Relaxed surfaces of Al2NiMnO6 (R3)

Miller indices refer to the conventional cell with roughly a = 4.8 Å, c = 13.2 Å. A slab's termination, or an adsorbate's site, needn't be the most stable one. Unless it was free, the lattice is the bulk crystal's, which may come from another functional.

A (01-12) slab (6 Al, 3 Mn, 3 Ni and 18 O atoms, net moment 3.5 μB), relaxed in r2SCAN with the first 10 atoms held:
30
Lattice="4.8494 0 0 0 5.2027 0 0 0 23.6011" pbc="T T F"
O 3.22 1.208 10.68
O 4.048 3.804 10.825
Mn 0 2.073 11.13
Al 2.425 4.641 11.108
O 1.43 3.218 11.743
O 0.889 0.518 11.76
Ni 2.425 1.692 12.547
Al 0 4.277 12.537
O 4.221 2.471 12.912
O 3.165 4.979 12.921
O 0.809 3.349 7.161
O 1.537 0.781 7.263
Mn 2.258 4.306 7.623
Al 0.066 1.722 7.714
O 3.824 0.275 8.091
O 3.321 2.75 8.137
Al 2.448 1.321 8.951
Ni 4.81 3.972 8.976
O 0.769 2.037 9.409
O 1.759 4.742 9.398
O 0.773 4.178 14.207
O 1.601 1.538 14.295
Al 4.826 2.39 14.698
Mn 2.393 5.021 14.71
O 3.831 0.974 15.405
O 3.312 3.466 15.383
Al 2.277 2.022 15.95
Ni 0.057 4.6 16.071
O 1.748 0.266 16.399
O 0.758 2.81 16.377

A (0001) slab (6 Al, 3 Mn, 3 Ni and 18 O atoms, net moment 3 μB), relaxed in r2SCAN with the first 12 atoms held:
30
Lattice="4.8494 0 0 -2.4247 4.1997 0 0 0 26.9727" pbc="T T F"
Al 0 0 11.062
Al 0 2.8 11.525
O 3.314 0.032 12.324
O 0.795 1.314 12.324
O 3.165 2.854 12.324
Mn 2.425 1.4 13.295
Ni 0 0 13.736
O 1.796 0.112 14.59
O 3.855 1.5 14.59
O 1.623 2.588 14.59
Al 0 2.8 15.448
Al 2.425 1.4 15.91
Al 0 0 7.928
O 0.821 1.494 7.922
O -1.541 2.741 7.922
O 0.72 4.164 7.922
Mn 0 2.8 8.906
Ni 2.425 1.4 9.156
O -0.64 1.484 10.183
O 1.46 2.903 10.183
O -0.82 4.012 10.183
O 0.781 1.439 16.758
O -1.57 2.804 16.758
O 0.788 4.157 16.758
Mn 0 0 17.847
Ni 0 2.8 18.069
O 1.462 0.006 18.999
O 4.113 1.264 18.999
Al 2.425 1.4 18.984
O 1.698 2.93 18.999

A (10-14) slab (8 Al, 4 Mn, 4 Ni and 24 O atoms, net moment 4 μB), relaxed in r2SCAN with the first 18 atoms held:
40
Lattice="4.8494 0 0 0 7.1123 0 0 0 24.5378" pbc="T T F"
O 1.796 2.83 10.485
O 3.165 6.386 10.579
Mn 2.425 1.017 10.711
Al 2.425 4.549 10.742
Ni 0 2.391 11.226
Al 0 5.936 11.241
O 0.795 0.486 11.528
O 4.048 4.186 11.548
O 1.43 5.043 12.219
O 3.314 1.495 12.319
O 4.221 6.136 13.075
O 0.74 2.58 13.168
Al 0 0.743 13.331
Mn 0 4.323 13.3
Al 2.425 2.13 13.83
Ni 2.425 5.698 13.815
O 1.623 0.38 14.137
O 3.22 3.793 14.118
O 3.415 1.974 7.216
O 4.316 6.56 7.853
O 0.735 3.088 7.961
Al 4.748 1.25 8.179
Mn 0.029 4.798 8.228
Al 2.4 2.624 8.562
Ni 2.536 6.246 8.674
O 1.617 0.87 8.862
O 3.106 4.309 8.86
O 3.846 1.713 9.699
O 0.962 5.369 9.765
O 3.867 1.222 14.842
O 0.922 4.807 14.852
O 1.843 2.321 15.787
Mn 2.381 0.447 15.899
Al 2.56 4.022 15.992
O 3.221 5.858 15.956
Ni 0.023 1.932 16.372
Al 0.112 5.361 16.413
O 4.164 3.666 16.728
O 0.789 7.103 16.694
O 1.48 4.612 17.367

A (11-23) slab (10 Al, 5 Mn, 5 Ni and 30 O atoms, net moment 7 μB), relaxed in r2SCAN with the first 19 atoms held:
50
Lattice="5.2027 0 0 2.2601 8.0897 0 0 0 24.8076" pbc="T T F"
O 4.731 5.842 10.832
O 3.218 0.774 11.001
Mn 2.073 2.328 11.076
O 3.804 3.182 11.152
O 0.518 1.253 11.253
O 2.037 6.788 11.302
Ni 3.952 7.617 11.289
O 1.208 3.99 11.384
Al 4.641 4.518 12.117
Al 4.277 1.712 12.341
O 2.471 2.113 12.954
O 3.218 5.134 13.123
Mn 2.073 6.689 13.197
O 3.804 7.542 13.274
O 4.979 3.059 13.424
Ni 1.692 3.888 13.411
O 5.721 5.613 13.375
O 4.151 0.261 13.506
Al 2.381 0.788 14.239
O 1.468 2.539 6.906
Al 1.094 1.352 8.149
Al 1.617 3.821 8.053
O 4.637 1.526 8.681
O 5.351 4.526 8.676
Mn 4.322 6.179 8.836
O 2.707 4.988 8.887
O 3.417 7.83 8.943
O 6.021 6.926 9
Ni 3.954 3.237 9.174
O 2.022 2.469 9.262
Al 4.573 0.197 9.891
Al 6.463 5.514 10.201
Al 4.263 6.035 14.444
O 2.478 6.467 15.139
O 0.988 1.358 15.331
Mn 5.071 2.96 15.343
O 1.56 3.807 15.359
Ni 4.642 0.175 15.459
O 3.496 1.836 15.486
O 5.041 7.379 15.502
O 4.193 4.59 15.563
Al 2.253 5.112 16.48
Al 2.088 2.304 16.7
O 5.435 2.85 17.179
Mn 4.853 7.202 17.302
O 5.987 5.693 17.43
Ni 4.541 4.46 17.517
O 2.844 3.702 17.572
O 3.543 6.052 17.617
O 2.375 0.753 17.691
